Relaxed structures: Sr4Hf3O10

In Sr4Hf3O10, every Sr atom was replaced by Ca or Pb. Each began in the structure of Sr4Hf3O10, and the atoms and the lattice relaxed within its symmetry.

Ca4Hf3O10 (I4/mmm), unstable to distortion according to a learned potential, relaxed in r2SCAN (VASP):
{"group": "I4/mmm", "cell": {"a": 4.063, "c": 28.212}, "sites": [["Ca", "4e", 0, 0, 0.2951], ["Ca", "4e", 0, 0, 0.4296], ["Hf", "2a", 0, 0, 0], ["Hf", "4e", 0, 0, 0.1453], ["O", "4c", 0, 0.5, 0], ["O", "4e", 0, 0, 0.0721], ["O", "4e", 0, 0, 0.2173], ["O", "8g", 0, 0.5, 0.1436]]}

Ca4Hf3O10 (I4/mmm), unstable to distortion according to a learned potential, relaxed in PBEsol (VASP):
{"group": "I4/mmm", "cell": {"a": 4.058, "c": 28.08}, "sites": [["Ca", "4e", 0, 0, 0.2952], ["Ca", "4e", 0, 0, 0.4295], ["Hf", "2a", 0, 0, 0], ["Hf", "4e", 0, 0, 0.1458], ["O", "4c", 0, 0.5, 0], ["O", "4e", 0, 0, 0.0723], ["O", "4e", 0, 0, 0.2179], ["O", "8g", 0, 0.5, 0.1439]]}

Pb4Hf3O10 (I4/mmm), unstable to distortion according to a learned potential, relaxed in PBEsol (VASP):
{"group": "I4/mmm", "cell": {"a": 4.103, "c": 29.093}, "sites": [["Hf", "2a", 0, 0, 0], ["Hf", "4e", 0, 0, 0.1414], ["O", "4c", 0, 0.5, 0], ["O", "4e", 0, 0, 0.0706], ["O", "4e", 0, 0, 0.2131], ["O", "8g", 0, 0.5, 0.1399], ["Pb", "4e", 0, 0, 0.2939], ["Pb", "4e", 0, 0, 0.43]]}

Ca4Hf3O10 (I4/mmm), held on the lattice of Sr4Hf3O10, relaxed in r2SCAN (VASP):
{"group": "I4/mmm", "cell": {"a": 4.099, "c": 29.098}, "sites": [["Ca", "4e", 0, 0, 0.2939], ["Ca", "4e", 0, 0, 0.4298], ["Hf", "2a", 0, 0, 0], ["Hf", "4e", 0, 0, 0.1445], ["O", "4c", 0, 0.5, 0], ["O", "4e", 0, 0, 0.0716], ["O", "4e", 0, 0, 0.2157], ["O", "8g", 0, 0.5, 0.1435]]}

Ca4Hf3O10 (I4/mmm), held on the lattice of Sr4Hf3O10, relaxed in PBEsol (VASP):
{"group": "I4/mmm", "cell": {"a": 4.09, "c": 28.955}, "sites": [["Ca", "4e", 0, 0, 0.2938], ["Ca", "4e", 0, 0, 0.4298], ["Hf", "2a", 0, 0, 0], ["Hf", "4e", 0, 0, 0.145], ["O", "4c", 0, 0.5, 0], ["O", "4e", 0, 0, 0.0718], ["O", "4e", 0, 0, 0.2163], ["O", "8g", 0, 0.5, 0.1438]]}
